Relaxed point defects in Sm3Sc2Pt3 (P63/mcm)

Each is one defect in a periodic cell, named by the atoms that it adds and removes. Nearby atoms may have rearranged, and its site needn't be the most stable one. Unless it was free, the lattice is the bulk crystal's, which may come from another functional.

One interstitial H atom (HPt6Sc4Sm6), relaxed in r2SCAN with the lattice free:
17
Lattice="0 0 -5.9206 -4.2122 -7.2958 0 -4.2122 7.2958 0" pbc="T T T"
Sm -5.296 -5.416 -4.512
Pt -6.732 -2.929 -4.516
Sm -6.251 -0.001 -4.512
Pt -3.379 -0.001 -4.516
Pt -6.732 2.928 -4.516
Sm -5.296 5.414 -4.512
Sc -4.21 -2.432 -3.027
H -8.423 -0.001 -3.027
Sc -4.21 2.431 -3.027
Pt -5.901 -4.368 -1.538
Sm -7.337 -1.881 -1.543
Pt -5.041 -0.001 -1.538
Sm -2.17 -0.001 -1.543
Sm -7.337 1.88 -1.543
Pt -5.901 4.367 -1.538
Sc -4.21 -2.432 -0.067
Sc -4.21 2.431 -0.067
